Relaxed structures: P-3m1 HfS2(0001) on P63mc CdSe(10-10)

8 cells of HfS2(0001) on 3 of CdSe(10-10), with [11-20] along [0001]; the film is strained by +3.3% and −2.9% in the plane and +0.2% along its normal. The learned potential PET-MAD placed the film on the substrate, for up to three pairs of terminations. DFT then relaxed up to 6 Å on each side of the interface, with the rest of the substrate held and the rest of the film rigid, and the same atoms of each slab alone.

The interface (36 Cd, 32 Hf, 64 S and 36 Se atoms), relaxed in r2SCAN+rVV10:
168
Lattice="0 7.0487 0 -12.9854 0 0 0 0 57.6" pbc="T T F"
Se -10.822 4.154 6.999
Se -6.494 4.154 6.999
Se -2.165 4.154 6.999
Cd -10.818 6.536 7.836
Cd -6.49 6.536 7.836
Cd -2.161 6.536 7.836
Cd -8.657 3.524 8.347
Cd -4.328 3.524 8.347
Cd 0 3.524 8.347
Se -8.656 0.805 8.466
Se -4.327 0.805 8.466
Se 0.001 0.805 8.466
Se -8.658 4.354 10.901
Se -4.329 4.354 10.901
Se -0.001 4.354 10.901
Cd -8.656 7.003 10.986
Cd -4.328 7.003 10.986
Cd 0.001 7.003 10.986
Se -10.821 0.87 12.178
Se -6.493 0.87 12.178
Se -2.164 0.87 12.178
Cd -10.821 3.523 12.178
Cd -6.493 3.523 12.178
Cd -2.164 3.523 12.178
Se -10.821 4.394 14.677
Se -6.493 4.394 14.677
Se -2.164 4.394 14.677
Cd -10.821 7.047 14.677
Cd -6.493 7.047 14.677
Cd -2.164 7.047 14.677
Se -8.657 0.87 15.927
Se -4.329 0.87 15.927
Se 0 0.87 15.927
Cd -8.657 3.523 15.927
Cd -4.329 3.523 15.927
Cd 0 3.523 15.927
Se -8.657 4.394 18.426
Se -4.329 4.394 18.426
Se 0 4.394 18.426
Cd -8.657 7.047 18.426
Cd -4.329 7.047 18.426
Cd 0 7.047 18.426
Se -10.821 0.87 19.676
Se -6.493 0.87 19.676
Se -2.164 0.87 19.676
Cd -10.821 3.523 19.676
Cd -6.493 3.523 19.676
Cd -2.164 3.523 19.676
Se -10.821 4.394 22.175
Se -6.493 4.394 22.175
Se -2.164 4.394 22.175
Cd -10.821 7.047 22.175
Cd -6.493 7.047 22.175
Cd -2.164 7.047 22.175
Se -12.981 0.882 23.385
Se -8.655 0.876 23.381
Se -4.332 0.886 23.377
Cd -8.656 3.525 23.394
Cd -4.322 3.541 23.434
Cd -0.006 3.537 23.43
Cd -12.944 0.047 25.893
Cd -8.639 0.019 25.877
Cd -4.37 0.041 25.876
Se -8.646 4.363 25.924
Se -12.974 4.383 25.971
Se -4.324 4.38 25.975
Cd -10.807 3.092 26.623
Cd -6.489 3.093 26.639
Cd -2.152 3.192 26.824
Se -2.172 0.677 27.128
Se -10.783 0.636 27.223
Se -6.504 0.638 27.239
S -8.518 0.226 30.105
S -11.79 1.998 30.146
S -5.245 1.979 30.121
S -8.516 3.739 30.079
S -2.002 3.739 30.095
S -11.767 5.504 30.109
S -5.247 5.52 30.096
S -2.014 0.226 30.197
Hf -10.642 0.222 31.543
Hf -7.402 1.98 31.537
Hf -4.169 3.751 31.546
Hf -7.404 5.513 31.511
Hf -4.146 0.224 31.578
Hf -0.914 1.974 31.606
Hf -10.667 3.747 31.555
Hf -0.908 5.515 31.573
S -12.76 0.214 33.005
S -6.309 0.216 32.977
S -9.536 1.989 32.975
S -3.064 2.008 33.009
S -12.79 3.757 33.021
S -6.311 3.754 32.967
S -9.535 5.506 32.972
S -3.058 5.485 33
S -8.411 0.223 35.995
S -1.918 0.223 35.995
S -11.657 1.985 35.995
S -5.165 1.985 35.995
S -8.411 3.747 35.995
S -1.918 3.747 35.995
S -11.657 5.51 35.995
S -5.165 5.51 35.995
Hf -10.545 0.223 37.428
Hf -4.052 0.223 37.428
Hf -7.299 1.986 37.428
Hf -0.806 1.986 37.428
Hf -10.545 3.748 37.428
Hf -4.052 3.748 37.428
Hf -7.299 5.51 37.428
Hf -0.806 5.51 37.428
S -12.687 0.225 38.862
S -6.194 0.225 38.862
S -9.441 1.987 38.862
S -2.948 1.987 38.862
S -12.687 3.749 38.862
S -6.194 3.749 38.862
S -9.441 5.511 38.862
S -2.948 5.511 38.862
S -8.411 0.223 41.893
S -1.918 0.223 41.893
S -11.657 1.985 41.893
S -5.165 1.985 41.893
S -8.411 3.747 41.893
S -1.918 3.747 41.893
S -11.657 5.51 41.893
S -5.165 5.51 41.893
Hf -10.545 0.223 43.326
Hf -4.052 0.223 43.326
Hf -7.299 1.986 43.326
Hf -0.806 1.986 43.326
Hf -10.545 3.748 43.326
Hf -4.052 3.748 43.326
Hf -7.299 5.51 43.326
Hf -0.806 5.51 43.326
S -12.687 0.225 44.76
S -6.194 0.225 44.76
S -9.441 1.987 44.76
S -2.948 1.987 44.76
S -12.687 3.749 44.76
S -6.194 3.749 44.76
S -9.441 5.511 44.76
S -2.948 5.511 44.76
S -8.334 0.22 47.772
S -1.842 0.22 47.772
S -11.581 1.982 47.772
S -5.088 1.982 47.772
S -8.334 3.744 47.772
S -1.842 3.744 47.772
S -11.581 5.506 47.772
S -5.088 5.506 47.772
Hf -10.467 0.215 49.203
Hf -3.975 0.215 49.203
Hf -7.221 1.977 49.203
Hf -0.728 1.977 49.203
Hf -10.467 3.739 49.203
Hf -3.975 3.739 49.203
Hf -7.221 5.502 49.203
Hf -0.728 5.502 49.203
S -12.601 0.222 50.635
S -6.108 0.222 50.635
S -9.354 1.984 50.635
S -2.862 1.984 50.635
S -12.601 3.746 50.635
S -6.108 3.746 50.635
S -9.354 5.508 50.635
S -2.862 5.508 50.635

The strained slab of P-3m1 HfS2(0001) alone (32 Hf and 64 S atoms), relaxed in r2SCAN+rVV10:
96
Lattice="0 7.0487 0 -12.9854 0 0 0 0 33.6" pbc="T T F"
S -8.502 0.223 6.541
S -2.01 0.224 6.541
S -11.749 1.986 6.541
S -5.256 1.986 6.541
S -8.503 3.748 6.541
S -2.01 3.748 6.541
S -11.749 5.51 6.541
S -5.256 5.51 6.541
Hf -10.642 0.223 7.977
Hf -4.15 0.223 7.978
Hf -7.396 1.985 7.977
Hf -0.903 1.985 7.977
Hf -10.642 3.748 7.977
Hf -4.15 3.747 7.977
Hf -7.396 5.509 7.977
Hf -0.903 5.51 7.976
S -12.784 0.223 9.412
S -6.291 0.223 9.413
S -9.537 1.986 9.413
S -3.045 1.986 9.413
S -12.784 3.748 9.412
S -6.291 3.748 9.413
S -9.537 5.51 9.413
S -3.045 5.51 9.412
S -8.402 0.218 12.413
S -1.909 0.218 12.413
S -11.648 1.98 12.413
S -5.155 1.98 12.413
S -8.402 3.743 12.413
S -1.909 3.743 12.413
S -11.648 5.505 12.413
S -5.155 5.505 12.413
Hf -10.536 0.219 13.846
Hf -4.043 0.219 13.846
Hf -7.289 1.981 13.846
Hf -0.797 1.981 13.846
Hf -10.536 3.743 13.846
Hf -4.043 3.743 13.846
Hf -7.289 5.505 13.846
Hf -0.797 5.505 13.846
S -12.678 0.22 15.28
S -6.185 0.22 15.28
S -9.432 1.982 15.28
S -2.939 1.982 15.28
S -12.678 3.744 15.28
S -6.185 3.744 15.28
S -9.432 5.506 15.28
S -2.939 5.506 15.28
S -8.402 0.218 18.311
S -1.909 0.218 18.311
S -11.648 1.98 18.311
S -5.155 1.98 18.311
S -8.402 3.743 18.311
S -1.909 3.743 18.311
S -11.648 5.505 18.311
S -5.155 5.505 18.311
Hf -10.536 0.219 19.744
Hf -4.043 0.219 19.744
Hf -7.289 1.981 19.744
Hf -0.797 1.981 19.744
Hf -10.536 3.743 19.744
Hf -4.043 3.743 19.744
Hf -7.289 5.505 19.744
Hf -0.797 5.505 19.744
S -12.678 0.22 21.179
S -6.185 0.22 21.179
S -9.432 1.982 21.179
S -2.939 1.982 21.179
S -12.678 3.744 21.179
S -6.185 3.744 21.179
S -9.432 5.506 21.179
S -2.939 5.506 21.179
S -8.325 0.215 24.19
S -1.833 0.215 24.19
S -11.572 1.977 24.19
S -5.079 1.977 24.19
S -8.325 3.739 24.19
S -1.833 3.739 24.19
S -11.572 5.502 24.19
S -5.079 5.502 24.19
Hf -10.458 0.21 25.622
Hf -3.966 0.21 25.622
Hf -7.212 1.972 25.622
Hf -0.719 1.972 25.622
Hf -10.458 3.735 25.622
Hf -3.966 3.735 25.622
Hf -7.212 5.497 25.622
Hf -0.719 5.497 25.622
S -12.592 0.217 27.054
S -6.099 0.217 27.054
S -9.345 1.979 27.054
S -2.853 1.979 27.054
S -12.592 3.741 27.054
S -6.099 3.741 27.054
S -9.345 5.504 27.054
S -2.853 5.504 27.054
